Relaxed structures: amorphous SiO2/HfO2 with an oxide layer of 50% Ba and 50% Ti

Each slab has the added oxide between SiO2 below and HfO2 above. Learned potentials melted, quenched and relaxed it. DFT then relaxed only its middle, for up to 12 steps.

A slab (Ba4Hf24O108Si24Ti4), relaxed in r2SCAN:
164
Lattice="10.5 0 0 0 10.5 0 0 0 29" pbc="T T F"
O 8.34 2.939 5.018
O 9.342 5.638 5.257
O 2.795 9.296 5.448
O 4.373 0.968 5.606
O 0.444 3.66 5.616
O 0.24 7.899 5.582
Si 9.357 4.074 5.704
O 2.63 5.498 5.723
O 7.881 7.636 5.979
O 5.598 9.187 6.028
O 5.832 3.13 6.146
Si 9.432 7.019 6.125
O 2.979 3.093 6.223
Si 4.148 9.952 6.154
Si 1.805 4.212 6.348
O 5.072 6.774 6.316
Si 1.552 8.604 6.321
Si 7.42 2.819 6.426
Si 4.413 2.364 6.455
Si 6.339 7.835 6.593
Si 3.541 6.37 6.771
O 8.438 3.956 7.102
O 2.469 7.542 7.186
O 0.802 9.751 7.185
O 7.462 1.465 7.36
O 9.897 6.681 7.665
O 3.784 10.035 7.746
O 1.189 4.68 7.805
O 4.423 2.023 8.043
O 3.766 5.393 8.046
O 6.7 7.83 8.17
Si 0.62 0.262 8.424
O 9.77 1.144 8.41
O 1.883 1.278 8.424
Si 3.447 0.871 8.608
Si 0.252 5.694 8.666
Si 8.202 1.289 8.814
O 9.173 8.444 9.134
Si 7.597 8.732 9.27
O 7.517 10.378 9.254
Si 4.26 5.524 9.607
O 0.887 6.916 9.557
O 8.092 2.596 9.705
O 9.884 4.698 9.665
O 0.785 9.746 9.689
O 5.524 4.526 9.802
Si 0.061 8.295 9.985
O 3.618 0.75 10.194
O 4.465 7.035 10.219
Si 8.878 3.735 10.619
O 3.128 4.922 10.633
O 7.133 8.262 10.719
Ba 1.533 2.895 10.85
Si 6.104 4.066 11.282
O 7.641 4.58 11.252
O 10.27 8.178 11.526
O 3.166 9.03 11.469
O 5.99 2.471 11.583
Si 3.133 0.143 11.678
O 9.74 2.977 11.709
Si 4.12 7.756 11.674
O 1.754 0.755 12.147
O 6.815 10.49 12.11
Si 6.866 8.851 12.211
O 5.12 4.809 12.342
Si 3.508 5.072 12.278
O 5.408 8.216 12.531
O 4.334 0.652 12.649
Si 5.846 1.208 12.605
O 3.317 6.667 12.6
O 2.554 4.105 13.05
Ti 9.773 7.766 13.245
O 8.013 8.475 13.255
Ba 9.857 0.772 13.584
O 10.23 6.086 13.777
O 6.324 1.639 14.067
O 0.267 8.8 14.158
O 7.386 5.184 14.296
Hf 9.248 4.809 14.98
O 9.871 2.96 15.219
Ba 2.023 6.972 15.365
Ba 2.11 3.258 15.486
Si 6.601 1.356 15.655
O 8.178 1.102 15.806
Hf 6.439 5.828 15.89
O 6.13 7.772 15.885
O 0.713 0.827 15.976
O 4.578 5.135 16.142
O 5.877 0.008 16.219
O 3.591 8.901 16.156
O 3.37 1.373 16.402
O 0.283 5.227 16.42
O 5.942 2.526 16.532
O 8.225 5.306 16.662
Hf 2.261 10.285 16.811
Ti 5.303 8.972 16.926
Hf 9.707 1.654 17.025
O 0.801 8.623 16.983
Hf 4.617 1.902 17.948
O 8.512 3.144 17.947
O 2.994 6.67 17.928
O 3.15 3.499 17.95
Hf 9.746 4.863 18.081
Hf 4.366 5.209 18.145
O 9.121 10.385 18.093
O 0.476 2.951 18.226
O 6.128 6.176 18.174
O 9.162 7.044 18.234
Ti 10.13 8.702 18.307
O 3.968 10.34 18.31
O 1.384 0.101 18.648
O 6.455 8.802 18.589
O 5.474 3.639 18.97
O 6.25 1.267 19.061
O 0.77 5.233 19.45
Hf 7.509 7.017 19.384
Hf 7.308 3.122 19.534
Hf 1.931 3.478 19.528
Hf 7.594 10.36 19.492
Hf 2.033 6.897 19.63
O 0.623 8.264 19.707
Ti 2.751 10.339 19.727
O 8.286 5.059 19.859
O 3.208 1.712 20.009
O 8.556 1.587 20.141
O 3.287 5.11 20.058
O 3.28 8.56 20.12
O 8.533 8.646 20.111
O 2.103 3.353 21.701
O 7.355 3.353 21.691
O 2.105 6.852 21.703
O 7.356 6.852 21.691
O 2.103 10.354 21.702
O 7.354 10.354 21.692
O 4.629 3.348 21.897
O 9.882 3.35 21.892
O 4.63 6.847 21.895
O 9.883 6.85 21.89
O 4.629 10.348 21.897
O 9.881 10.348 21.893
Hf 3.516 1.599 22.189
Hf 8.768 1.599 22.177
Hf 3.516 5.098 22.188
Hf 8.768 5.099 22.176
Hf 3.517 8.598 22.187
Hf 8.769 8.598 22.176
Hf 0.851 3.348 23.284
Hf 6.105 3.347 23.279
Hf 0.851 6.848 23.284
Hf 6.105 6.847 23.278
Hf 0.851 10.347 23.285
Hf 6.105 10.347 23.279
O 7.398 1.601 23.649
O 7.398 5.1 23.647
O 7.397 8.6 23.646
O 2.146 1.602 23.661
O 4.959 1.597 23.71
O 10.205 1.598 23.705
O 2.145 5.099 23.66
O 4.958 5.098 23.709
O 10.204 5.1 23.706
O 2.146 8.601 23.658
O 4.958 8.597 23.709
O 10.204 8.597 23.706

A slab (Ba4Hf24O108Si24Ti4), relaxed in r2SCAN:
164
Lattice="10.5 0 0 0 10.5 0 0 0 29" pbc="T T F"
O 6.88 1.986 5.165
O 9.453 3.037 5.155
O 0.9 5.006 5.259
O 8.8 5.603 5.38
O 7.811 8.13 5.4
O 8.746 0.333 5.538
O 3.539 5.602 5.556
Si 8.409 1.913 5.741
O 6.226 5.941 5.659
O 4.389 0.881 5.818
Si 9.922 4.499 5.775
O 1.839 7.519 5.769
O 4.967 3.49 5.864
Si 2.026 5.938 6.022
Si 7.684 6.596 6.002
Si 5.539 1.998 6.088
O 10.185 8.838 6.088
Si 8.664 9.329 6.149
O 2.057 10.131 6.07
Si 4.941 5.082 6.175
Si 1.22 8.806 6.512
Si 3.386 0.126 6.859
O 8.416 2.32 7.312
O 10.035 4.465 7.404
O 3.985 9.291 7.545
O 5.978 1.661 7.634
O 1.813 5.718 7.623
O 7.998 6.759 7.616
O 8.048 9.364 7.669
O 4.933 5.23 7.778
O 3.024 1.074 8.103
O 1.264 8.725 8.133
O 1.68 3.224 8.201
Si 0.859 4.606 8.318
O 5.887 7.891 8.327
Si 7.259 2.281 8.428
Si 7.469 8.053 8.468
Si 4.512 8.521 8.846
Si 2.851 2.429 8.92
O 4.304 3.071 8.998
O 6.814 3.731 8.989
Si 5.295 4.335 9.061
O 10.31 0.294 9.55
Si 0.752 9.414 9.519
O 7.78 1.289 9.631
O 3.496 7.502 9.604
O 0.769 4.666 9.981
O 7.682 8.027 10.021
O 10.28 8.254 10.064
O 4.541 9.541 10.133
Si 9.04 0.707 10.514
O 2.414 2.54 10.517
O 5.055 5.053 10.46
O 2.01 9.706 10.477
Si 8.951 8.298 10.947
Si 3.144 8.538 10.907
Si 1.615 3.839 11.132
O 8.719 9.862 11.43
O 9.293 1.857 11.609
O 2 7.453 11.559
O 2.697 4.948 11.849
O 8.988 7.035 11.89
Si 4.513 4.883 11.98
Ba 4.552 0.896 12.147
O 0.814 3.227 12.369
O 3.816 8.88 12.399
O 8.954 4.325 12.525
O 4.757 3.491 12.686
O 4.908 6.234 12.709
Si 1.958 6.378 12.709
Si 9.756 2.916 12.751
Si 9.378 5.857 12.919
O 0.489 5.822 13.015
Ti 4.486 7.787 13.77
O 6.228 8.322 13.972
O 2.711 6.664 14.062
O 9.612 2.288 14.229
O 8.642 6.357 14.214
O 5.286 0.896 14.742
Hf 7.107 6.893 15.233
Ba 7.697 10.466 15.23
O 3.745 9.02 15.255
O 4.938 6.657 15.41
Ba 5.004 3.489 15.512
O 9.709 4.65 15.817
Ti 9.422 3.025 16.047
Ti 4.303 0.291 16.146
O 2.922 1.532 16.06
O 6.863 5.215 16.256
O 7.715 2.344 16.387
O 7.892 8.17 16.432
Ti 4.42 7.906 16.615
Ba 1.45 5.453 16.781
O 5.552 9.295 17.001
O 0.144 2.779 17.521
O 5.296 1.08 17.619
O 3.051 7.401 17.72
Hf 1.995 1.699 17.926
O 2.827 3.54 17.881
O 0.405 7.465 17.913
O 3.116 10.315 17.851
O 0.528 0.013 17.998
O 7.93 0.059 18.038
O 5.593 7.016 18.025
O 5.579 3.609 18.114
Hf 6.808 5.254 18.235
Hf 7.178 8.608 18.338
Hf 7.053 1.975 18.365
Hf 1.749 8.894 18.455
O 8.216 3.865 18.55
O 8.118 6.699 18.709
Hf 4.483 0.112 19.479
Hf 9.618 0.093 19.498
Hf 9.908 3.368 19.523
Hf 4.109 3.647 19.514
O 3.234 1.732 19.61
Hf 4.253 7.019 19.634
Hf 9.843 7.139 19.55
O 3.165 5.412 19.709
O 8.628 8.851 19.747
O 8.576 1.788 19.78
O 0.147 5.253 19.857
O 3.247 8.822 19.875
O 5.829 8.947 19.895
O 5.825 1.701 20.028
O 0.624 1.8 19.955
O 5.737 5.364 20.034
O 0.57 8.854 20.075
O 4.624 0.07 21.661
O 9.873 0.068 21.657
O 4.623 3.567 21.661
O 9.872 3.563 21.653
O 4.623 7.068 21.66
O 9.871 7.066 21.653
O 1.903 3.569 21.848
O 1.904 0.066 21.852
O 7.154 0.072 21.855
O 7.152 3.57 21.855
O 1.902 7.067 21.853
O 7.152 7.071 21.86
Hf 0.788 1.817 22.134
Hf 6.038 1.82 22.144
Hf 0.79 5.316 22.135
Hf 6.04 5.32 22.145
Hf 0.79 8.817 22.136
Hf 6.041 8.821 22.143
Hf 3.376 0.067 23.244
Hf 8.627 0.07 23.244
Hf 3.374 3.567 23.244
Hf 8.628 3.567 23.242
Hf 3.377 7.066 23.245
Hf 8.63 7.068 23.244
O 4.674 1.817 23.62
O 9.926 1.818 23.613
O 4.674 5.319 23.619
O 9.926 5.315 23.61
O 4.674 8.817 23.616
O 9.926 8.813 23.612
O 2.231 1.82 23.66
O 7.482 1.821 23.668
O 2.231 5.317 23.665
O 7.484 5.318 23.671
O 2.232 8.818 23.666
O 7.484 8.824 23.67

A slab (Ba4Hf24O108Si24Ti4), relaxed in r2SCAN:
164
Lattice="10.5 0 0 0 10.5 0 0 0 30" pbc="T T F"
O 8.882 0.385 5.322
O 0.942 1.291 5.416
O 3.593 0.827 5.55
O 0.524 9.231 5.545
O 6.196 0.616 5.635
O 0.556 6.672 5.777
Si 10.387 0.167 5.902
O 7.774 2.646 6.115
O 2.601 3.229 6.058
Si 7.65 1.052 6.168
Si 2.325 1.642 6.159
O 9.667 4.363 6.274
O 2.803 8.039 6.281
Si 1.197 8.036 6.398
Si 4.857 0.524 6.533
O 7.023 5.058 6.538
O 5.389 7.23 6.465
Si 0.125 5.529 6.843
Si 8.195 3.984 6.894
O 4.294 5.002 6.869
Si 5.708 5.776 7.126
Si 4.173 8.086 7.142
O 4.696 9.592 7.234
Si 2.924 4.26 7.273
O 10.269 0.291 7.513
O 1.544 5.079 7.503
O 7.701 0.554 7.72
O 2.305 1.253 7.762
O 4.858 1.587 7.791
O 9.619 6.216 7.937
O 0.794 8.129 7.995
O 8.791 8.791 8.417
Si 8.999 10.402 8.423
O 8.339 3.732 8.491
O 3.883 7.493 8.636
Si 3.509 1.893 8.668
O 3.242 3.494 8.678
O 5.988 5.991 8.714
Si 9.894 7.629 8.673
Si 5.116 7.01 9.702
O 9.069 0.453 9.934
Si 8.792 3.698 10.019
O 3.367 1.329 10.144
O 10.362 3.334 10.242
O 10.04 7.379 10.236
O 5.973 8.244 10.355
O 6.448 0.339 10.588
O 7.777 2.619 10.707
O 8.537 5.148 10.698
Si 7.919 0.981 10.959
O 4.717 6.084 10.992
O 4.043 9.636 11.096
Si 9.609 6.245 11.285
Si 5.655 9.567 11.313
Si 3.065 0.35 11.449
Ba 5.043 3.155 11.41
Si 0.756 3.82 11.545
O 2.293 3.405 11.662
O 0.439 5.411 11.709
O 1.583 10.294 11.777
O 8.245 0.756 12.479
O 8.89 6.893 12.527
O 3.42 1.308 12.707
Si 4.809 6.263 12.665
O 0.237 3.055 12.888
O 5.85 9.797 12.893
O 3.483 7.091 13.045
O 4.933 4.767 13.247
O 6.041 7.11 13.234
O 10.399 8.91 13.222
Si 1.138 9.899 13.335
Ti 1.949 2.337 13.409
O 6.046 2.249 13.809
Si 9.212 7.943 13.775
O 7.94 8.9 13.884
Ti 7.15 0.822 14.031
O 0.975 0.815 14.141
O 2.294 9.116 14.144
Ba 9.172 4.507 14.397
Si 3.055 7.72 14.485
Ti 6.248 8.469 14.506
O 2.693 3.344 14.653
O 8.439 1.761 14.956
O 9.491 6.932 14.957
Hf 5.482 3.801 15.125
O 2.091 6.617 15.148
O 4.276 8.143 15.479
O 6.488 10.252 15.463
O 7.009 4.866 15.683
Ti 2.417 4.849 15.909
O 4.262 5.173 15.943
O 6.888 7.709 16.026
O 0.584 4.649 16.086
O 9.43 9.505 16.126
Hf 9.637 0.869 16.249
O 5.122 2.965 16.862
Ba 0.397 7.55 16.907
O 0.678 1.785 17.037
Ba 3.39 1.104 17.315
Hf 7.363 6.009 17.343
Hf 7.305 9.398 17.259
O 2.562 3.748 17.46
O 8.25 0.685 17.734
O 9.086 4.9 17.762
O 2.784 6.252 17.846
Hf 4.057 8.002 17.788
Hf 0.485 3.672 17.876
O 5.447 6.508 17.946
O 2.382 9.209 17.85
O 5.444 9.423 17.903
O 8.38 7.769 18.041
Hf 4.569 4.625 18.057
O 6.628 4.465 18.571
O 9.748 2.633 19.144
O 0.694 4.796 19.499
Hf 8.375 4.159 19.611
Hf 8.853 0.888 19.729
O 10.406 10.037 19.656
O 3.653 4.571 19.837
Hf 2.136 6.047 19.837
O 0.645 7.568 19.803
O 3.424 7.881 19.846
Hf 1.903 9.498 19.849
O 3.058 0.605 19.899
Hf 9.13 8.005 19.919
O 7.74 9.573 19.979
O 7.471 2.408 20.157
O 8.031 6.202 20.156
O 5.141 2.559 21.277
O 5.188 6.097 21.346
O 5.13 9.589 21.348
O 8.537 4.253 21.719
O 8.614 0.781 21.764
Hf 4.059 0.897 21.767
O 2.66 6.093 21.828
O 8.562 7.936 21.825
O 2.577 9.434 21.838
O 2.751 2.609 21.938
Hf 4.189 4.256 21.875
Hf 4.232 7.847 21.897
Hf 7.07 2.574 22.149
Hf 7.07 6.078 22.148
Hf 7.07 9.575 22.152
O 6.18 0.825 22.774
O 0.155 2.565 22.805
O 6.182 4.326 22.767
O 0.154 6.071 22.808
O 6.179 7.825 22.775
O 0.154 9.569 22.817
Hf 9.592 0.823 23.521
Hf 9.594 4.324 23.509
Hf 9.592 7.824 23.517
O 3.232 0.821 23.695
Hf 1.906 2.57 23.741
O 3.234 4.325 23.693
Hf 1.907 6.072 23.744
O 3.236 7.824 23.705
Hf 1.907 9.569 23.747
O 8.378 2.573 23.868
O 8.376 6.067 23.864
O 8.375 9.569 23.874
O 0.867 0.824 24.59
O 0.867 4.319 24.581
O 0.866 7.818 24.589

A slab (Ba4Hf24O108Si24Ti4), relaxed in r2SCAN:
164
Lattice="10.5 0 0 0 10.5 0 0 0 29" pbc="T T F"
O 8.595 2.858 5.117
O 0.786 3.398 5.293
O 10.207 0.818 5.381
O 5.875 2.416 5.438
O 2.65 5.409 5.455
O 3.262 2.797 5.591
Si 10.053 2.413 5.719
O 3.583 8.041 5.665
O 1.741 9.798 5.657
O 4.184 0.282 5.877
Si 7.246 3.088 6.018
Si 2.167 3.931 5.996
Si 4.482 1.883 6.122
O 9.866 8.601 6.075
O 5.073 6.066 6.229
Si 0.245 10.005 6.191
O 7.181 4.684 6.3
Si 3.532 6.531 6.269
O 7.477 7.368 6.267
Si 3.209 9.513 6.253
Si 6.567 6.095 6.803
Si 8.673 8.107 7.099
O 10.048 2.59 7.329
O 7.49 2.323 7.427
O 2.063 4.099 7.631
O 4.572 2.184 7.711
O 2.935 6.519 7.79
O 0.291 10.341 7.781
O 3.147 9.309 7.855
O 8.343 9.506 7.894
Si 8.811 2.454 8.349
O 6.499 6.269 8.425
O 8.938 7.068 8.368
Si 2.335 5.307 8.701
Si 9.527 10.202 8.791
O 8.981 1.132 9.238
O 2.64 1.284 9.235
Si 4.263 1.706 9.198
Si 3.124 10.183 9.187
Si 7.706 6.681 9.423
O 4.683 0.139 9.517
O 8.797 3.575 9.489
O 3.55 5.116 9.833
O 1.307 5.809 9.896
O 2.224 9.296 10.131
O 4.808 2.795 10.214
O 9.922 9.476 10.179
O 7.204 7.94 10.286
O 7.946 5.577 10.576
Si 8.347 4.056 10.998
Si 2.619 5.846 10.956
O 7.018 3.197 11.538
O 2.983 7.295 11.584
Si 2.321 8.799 11.64
Si 5.441 2.876 11.704
Si 9.718 9.251 11.81
Si 7.582 8.016 11.875
O 9.461 3.971 12.142
O 9.196 7.602 12.08
O 8.017 9.577 12.116
O 2.378 4.907 12.248
O 0.85 8.644 12.229
O 4.869 1.533 12.413
Ba 0.959 2.374 12.371
O 3.229 9.902 12.38
O 4.805 4.045 12.613
O 10.124 0.16 12.681
O 6.513 7.176 12.738
Si 4.294 0.269 13.245
Si 3.489 4.478 13.488
O 5.611 9.87 13.462
Ba 0.527 6.46 13.65
O 2.589 3.427 14.251
O 4.005 5.79 14.253
Ti 9.532 0.347 14.425
O 7.719 0.733 14.544
Hf 5.572 7.069 14.494
O 3.58 0.651 14.636
Si 6.614 10.064 14.718
O 10.286 1.908 14.8
O 7.167 8.546 14.903
O 4.12 8.277 15.153
Ba 8.305 3.854 15.252
O 9.279 6.179 15.31
O 9.741 9.239 15.282
O 6.566 6.084 15.886
O 5.764 10.33 16.048
Hf 8.635 7.776 16.108
O 1.687 6.2 16.169
O 2.055 9.104 16.243
Ti 3.675 10.147 16.265
Ti 3.011 7.411 16.471
Ba 1.508 2.775 16.723
O 2.601 0.606 17.495
O 4.348 6.679 17.456
O 7.459 4.16 17.692
O 10.161 4.473 17.694
O 7.238 8.008 17.712
O 4.346 9.067 17.666
O 10.384 0.688 17.824
O 7.585 1.029 17.841
O 9.969 7.842 17.751
O 5.039 1.087 18.018
Hf 6.178 5.867 17.975
O 4.935 4.175 18.082
Hf 0.785 6.083 18.077
Hf 1.125 9.66 18.146
Hf 6.317 9.897 18.131
O 2.102 7.702 18.32
Hf 6.342 2.607 18.448
O 2.353 5.211 18.955
O 2.651 2.668 19.24
Hf 3.617 0.93 19.429
Hf 9.098 0.931 19.355
Hf 8.983 4.283 19.379
O 7.752 6.088 19.354
Hf 3.839 7.976 19.371
Ti 3.671 4.154 19.523
Hf 8.754 7.91 19.466
O 7.795 9.692 19.567
O 2.501 9.747 19.665
O 7.764 2.654 19.802
O 5.026 6.286 19.829
O 10.302 9.535 19.833
O 10.236 2.653 19.869
O 10.264 6.16 19.855
O 5.137 9.599 19.873
O 5.038 2.593 20.004
O 3.886 0.886 21.528
O 9.137 0.891 21.522
O 3.883 4.389 21.525
O 9.131 4.391 21.523
O 3.885 7.889 21.528
O 9.134 7.883 21.525
O 1.162 0.884 21.724
O 6.414 0.886 21.714
O 1.16 4.386 21.728
O 6.41 4.386 21.715
O 1.162 7.879 21.726
O 6.412 7.886 21.716
Hf 0.048 2.635 22.009
Hf 5.296 2.635 22.006
Hf 0.046 6.133 22.015
Hf 5.296 6.136 22.005
Hf 0.049 9.633 22.009
Hf 5.295 9.636 22.009
Hf 2.633 0.883 23.113
Hf 7.883 0.886 23.105
Hf 2.634 4.383 23.114
Hf 7.88 4.385 23.107
Hf 2.633 7.882 23.115
Hf 7.881 7.884 23.107
O 1.485 2.634 23.54
O 3.926 2.635 23.479
O 6.733 2.635 23.532
O 9.174 2.638 23.478
O 1.487 6.133 23.546
O 3.929 6.136 23.482
O 6.734 6.136 23.531
O 9.175 6.134 23.487
O 1.485 9.631 23.538
O 3.927 9.638 23.485
O 6.734 9.636 23.533
O 9.175 9.638 23.475

A slab (Ba4Hf24O108Si24Ti4), relaxed in r2SCAN:
164
Lattice="10.5 0 0 0 10.5 0 0 0 29" pbc="T T F"
O 2.804 2.815 5.181
O 8.186 3.61 5.162
O 5.684 2.677 5.328
O 4.209 0.537 5.391
O 9.304 6.249 5.418
O 7.726 0.898 5.546
O 0.268 4.088 5.502
O 0.856 7.983 5.603
Si 4.201 2.12 5.753
Si 7.235 2.443 5.836
Si 9.264 4.665 5.835
O 8.827 8.846 5.845
O 6.186 9.282 5.824
O 3.549 8.567 5.911
Si 1.425 3.113 6.072
Si 9.853 7.605 6.154
Si 4.667 9.713 6.212
Si 7.643 9.903 6.237
O 0.707 1.694 6.466
Si 2.077 8.446 6.587
O 1.689 9.894 7.191
O 4.124 2.274 7.359
O 8.797 4.752 7.39
O 7.365 2.613 7.459
O 1.978 3.761 7.457
Si 0.971 0.713 7.749
O 2.145 7.383 7.819
O 10.065 7.369 7.781
O 4.688 10.034 7.801
O 7.71 10.076 7.848
Si 2.926 2.761 8.326
Si 7.881 3.848 8.376
O 10.11 0.345 8.512
O 1.993 1.491 8.756
Si 0.854 7.152 8.784
Si 8.661 10.384 9.121
O 6.572 4.155 9.257
O 0.683 5.623 9.321
Si 4.612 9.815 9.421
O 9.044 3.865 9.588
O 3.342 3.517 9.653
O 5.698 8.654 9.729
O 8.959 8.948 9.841
O 3.168 9.348 9.979
O 8.136 0.954 10.141
O 0.946 8.124 10.052
Si 9.915 5.112 10.184
O 4.994 0.576 10.408
O 6.405 6.282 10.468
O 9.087 6.425 10.626
Si 6.361 4.727 10.755
Si 1.797 9.296 10.856
Si 6.08 7.748 10.996
Si 8.9 7.981 11.097
O 1.054 0.138 11.163
Si 3.557 3.64 11.23
O 4.945 4.386 11.377
O 10.471 4.396 11.526
Ba 9.792 1.777 11.663
O 7.434 8.208 11.744
Si 4.791 1.058 11.949
O 2.511 4.616 11.937
O 3.626 2.199 11.956
O 7.309 4.1 11.961
O 4.895 7.731 12.076
O 9.877 8.292 12.358
O 2.015 8.553 12.356
O 6.193 1.716 12.519
Si 1.085 4.754 12.646
Si 0.751 7.873 13.097
O 4.37 10.432 13.055
Si 6.715 3.137 13.161
O 0.878 6.261 13.182
Ti 4.744 8.66 13.604
O 0.874 3.663 13.775
O 5.431 3.707 13.991
O 7.951 2.715 14.153
O 6.303 8.764 14.354
O 3.484 7.621 14.553
O 0.561 8.315 14.672
Ba 7.084 0.506 15.435
O 3.008 2.867 15.405
O 7.323 4.91 15.486
Ba 2.171 0.004 15.632
Ti 4.596 3.702 15.591
Ti 8.637 3.884 15.689
O 10.044 5.177 15.666
Hf 1.226 3.786 15.772
O 10.274 2.344 15.91
O 2.13 5.674 15.954
Hf 0.542 6.92 16.125
Ti 3.573 7.133 16.265
Ba 7.224 7.225 16.336
O 4.752 5.53 16.386
O 4.497 8.937 16.396
O 5.451 2.397 16.499
O 2.054 7.845 17.206
O 8.491 3.487 17.537
O 9.662 7.399 17.467
O 8.517 0.606 17.584
O 0.792 0.38 17.762
O 0.831 3.691 17.803
O 3.432 0.417 17.932
Hf 10.042 1.966 17.99
O 3.496 3.793 17.972
O 6.79 8.999 18.228
O 4.302 7.245 18.282
Hf 4.857 9.329 18.302
Hf 4.633 2.075 18.415
Hf 4.938 5.263 18.469
O 6.831 5.683 18.482
O 5.801 0.611 19.072
O 5.829 3.492 19.226
Hf 7.734 0.048 19.293
O 1.056 5.98 19.317
Hf 1.912 0.265 19.417
Hf 1.982 3.826 19.439
Hf 7.766 4.061 19.357
Hf 9.902 7.346 19.426
Hf 2.498 7.359 19.43
O 1.015 8.737 19.579
O 0.859 2.048 19.682
O 8.618 2.074 19.786
O 3.546 9.17 19.916
O 3.333 2.108 19.957
O 3.521 5.488 19.965
O 8.985 5.577 19.978
O 8.889 9.034 19.971
O 2.266 0.333 21.597
O 7.517 0.326 21.598
O 2.262 3.821 21.594
O 7.513 3.829 21.597
O 2.268 7.327 21.593
O 7.515 7.326 21.599
O 4.795 0.327 21.788
O 10.043 0.326 21.795
O 4.791 3.825 21.791
O 10.041 3.827 21.793
O 4.793 7.327 21.794
O 10.043 7.325 21.787
Hf 3.676 2.075 22.081
Hf 8.929 2.076 22.081
Hf 3.68 5.576 22.077
Hf 8.927 5.576 22.082
Hf 3.681 9.078 22.079
Hf 8.929 9.075 22.082
Hf 1.015 0.326 23.183
Hf 6.264 0.326 23.181
Hf 1.014 3.825 23.181
Hf 6.262 3.825 23.181
Hf 1.015 7.324 23.176
Hf 6.266 7.325 23.184
O 2.309 5.575 23.547
O 2.309 9.078 23.549
O 2.308 2.078 23.557
O 5.115 2.075 23.608
O 7.556 2.078 23.552
O 10.366 2.077 23.609
O 5.117 5.576 23.606
O 7.558 5.578 23.557
O 10.368 5.579 23.607
O 5.118 9.079 23.609
O 7.559 9.076 23.555
O 10.368 9.073 23.608

A slab (Ba4Hf24O108Si24Ti4), relaxed in r2SCAN:
164
Lattice="10.5 0 0 0 10.5 0 0 0 29" pbc="T T F"
O 7.322 1.73 5.209
O 6.641 9.567 5.288
O 9.236 10.458 5.317
O 0.609 8.67 5.433
O 7.77 4.581 5.526
O 7.495 7.1 5.474
O 1.306 0.767 5.677
O 10.034 6.24 5.74
Si 7.697 0.242 5.761
O 2.22 6.694 5.934
O 4.83 7.526 5.876
Si 6.352 8.117 6.02
Si 0.179 10.134 5.972
O 3.028 2.708 6.147
Si 7.357 3.101 6.115
Si 8.454 5.959 6.117
O 4.219 4.967 6.237
Si 0.727 7.261 6.234
Si 3.73 6.478 6.501
O 5.844 3.1 6.732
Si 1.938 1.7 6.849
Si 4.263 3.494 6.903
O 8.655 2.882 7.044
O 7.672 0.173 7.395
O 0.671 2.4 7.65
O 6.643 8.289 7.603
O 0.143 10.117 7.602
O 8.443 6.073 7.75
O 0.541 7.594 7.835
O 2.887 0.908 7.935
O 3.634 6.554 8.098
Si 9.725 2.888 8.231
Si 7.491 9.409 8.404
O 3.903 3.24 8.496
Si 0.024 8.908 8.683
O 10.012 4.357 8.866
O 8.928 8.821 8.914
Si 3.289 1.896 9.213
Si 8.86 5.461 9.185
O 9.243 1.818 9.339
Si 3.841 6.349 9.647
O 7.535 4.853 9.873
O 4.924 5.163 9.894
O 1.067 8.904 9.899
O 6.893 9.86 9.866
O 4.531 1.279 10.013
O 2.374 5.902 10.206
O 2.13 2.205 10.335
O 9.461 6.455 10.29
O 4.399 7.619 10.516
Si 9.647 1.483 10.847
Si 6.205 4.699 10.767
O 0.238 0.354 11.134
O 6.185 3.115 11.089
Si 5.15 1.903 11.384
Si 0.73 9.339 11.439
Si 7.17 10.285 11.414
O 8.319 0.951 11.6
O 10.333 2.764 11.569
Si 1.509 2.58 11.836
Si 2.041 5.655 11.753
Si 9.731 6.901 11.812
O 9.892 8.492 11.782
O 5.866 0.558 11.977
O 6.095 5.62 12.123
O 1.974 4.109 12.158
Ti 4.867 7.062 12.213
O 0.686 6.325 12.296
O 7.472 9.08 12.442
O 4.085 2.32 12.462
O 1.826 9.134 12.549
O 3.265 6.234 12.652
O 8.733 6.444 12.969
O 1.566 1.748 13.197
Ba 3.599 0.034 13.547
O 4.959 8.161 13.529
Si 7.947 9.222 14.046
Ba 9.529 1.738 14.199
Ba 3.957 4.208 14.209
O 9.507 9.351 14.405
O 7.324 0.17 14.478
O 8.151 4.174 14.638
Ti 8.036 6.058 14.657
O 7.239 7.966 14.841
Ba 0.889 7.722 14.998
O 5.687 2.644 15.391
O 6.332 5.632 15.438
Ti 5.328 7.855 15.629
O 3.806 6.83 15.657
O 5.055 9.661 15.725
O 9.317 6.297 15.891
Ti 6.937 3.883 16.017
Hf 6.28 0.808 16.076
O 8.013 2.223 16.375
O 3.276 4.159 16.587
O 5.412 7.463 17.501
O 7.328 0.099 17.605
O 7.966 4.464 17.634
Hf 3.975 5.91 17.604
O 4.998 1.205 17.674
O 5.509 4.274 17.72
O 10.079 0.796 17.846
O 10.442 4.248 17.768
O 10.429 8.003 17.775
O 7.935 7.805 17.855
Hf 9.104 2.666 18.047
Hf 3.918 2.902 18.049
Hf 9.208 6.17 18.02
O 2.414 6.935 18.147
Hf 8.929 9.5 18.283
O 2.099 2.27 18.633
O 2.211 9.732 18.969
O 3.093 4.576 19.069
Hf 1.042 0.732 19.333
Hf 6.21 0.671 19.326
O 7.594 2.473 19.314
Hf 1.193 4.21 19.338
Hf 6.419 7.794 19.302
Hf 1.286 8.008 19.278
Hf 6.617 4.394 19.386
O 7.801 6.045 19.575
O 0.108 6.053 19.681
O 5.2 6.072 19.722
O 5.063 2.577 19.822
O 10.361 2.592 19.831
O 5.148 9.499 19.776
O 7.658 9.545 19.783
O 10.296 9.558 19.853
O 6.291 7.798 21.448
O 1.043 0.798 21.461
O 6.292 0.798 21.45
O 1.042 4.296 21.457
O 6.29 4.301 21.45
O 1.043 7.802 21.456
O 3.764 0.802 21.643
O 3.761 4.299 21.642
O 9.015 4.3 21.65
O 3.765 7.8 21.65
O 9.014 7.802 21.645
O 9.017 0.799 21.65
Hf 4.88 2.551 21.93
Hf 10.132 2.55 21.942
Hf 4.878 6.049 21.932
Hf 10.128 6.052 21.936
Hf 10.133 9.549 21.941
Hf 4.881 9.551 21.93
Hf 2.299 0.799 23.041
Hf 7.544 0.798 23.036
Hf 2.294 4.298 23.04
Hf 7.542 4.299 23.037
Hf 2.294 7.799 23.041
Hf 7.541 7.799 23.035
O 1 2.55 23.418
O 6.248 2.552 23.403
O 6.244 6.05 23.407
O 0.997 6.053 23.408
O 1.002 9.548 23.416
O 6.249 9.55 23.404
O 3.444 2.549 23.459
O 8.689 2.549 23.463
O 3.439 6.045 23.46
O 8.687 6.052 23.459
O 8.691 9.547 23.463
O 3.445 9.552 23.459
